Relaxed structures: P63/mmc Ti2GaC(0001) on P63/mmc WS2(0001)

1 cell of Ti2GaC(0001) on 1 of WS2(0001), with [2-1-10] along [11-20]; the film is strained by +3.4% and +3.4% in the plane and −1.6% along its normal. The learned potential PET-MAD placed the film on the substrate, for up to three pairs of terminations. DFT then relaxed up to 6 Å on each side of the interface, with the rest of the substrate held and the rest of the film rigid, and the same atoms of each slab alone.

The interface (2 C, 2 Ga, 8 S, 4 Ti and 4 W atoms), relaxed in r2SCAN+rVV10:
20
Lattice="3.1674 0 0 -1.5837 2.7431 0 0 0 48" pbc="T T F"
S 1.585 0.913 6.831
W -0.001 1.827 8.393
S 1.584 0.914 9.955
S 0 1.829 13.008
W 1.584 0.914 14.57
S 0 1.829 16.132
S 1.584 0.914 19.218
W 0 1.829 20.779
S 1.584 0.914 22.341
S -0.013 1.841 25.446
W 1.575 0.925 26.994
S -0.008 1.839 28.647
Ti 1.588 0.918 30.306
C -0.002 0.007 31.483
Ti -0.002 1.836 32.554
Ga 1.586 0.92 34.708
Ti -0.002 1.834 36.838
C -0.001 0.005 37.959
Ti 1.583 0.92 39.087
Ga 0.002 1.834 41.172

The strained slab of P63/mmc Ti2GaC(0001) alone (2 C, 2 Ga and 4 Ti atoms), relaxed in r2SCAN+rVV10:
8
Lattice="3.1674 0 0 -1.5837 2.7431 0 0 0 24" pbc="T T F"
Ti 1.584 0.926 6.594
C -0.002 0.013 7.635
Ti -0.001 1.841 8.799
Ga 1.58 0.93 10.931
Ti -0.008 1.843 13.061
C -0.007 0.015 14.182
Ti 1.576 0.93 15.31
Ga -0.004 1.844 17.395
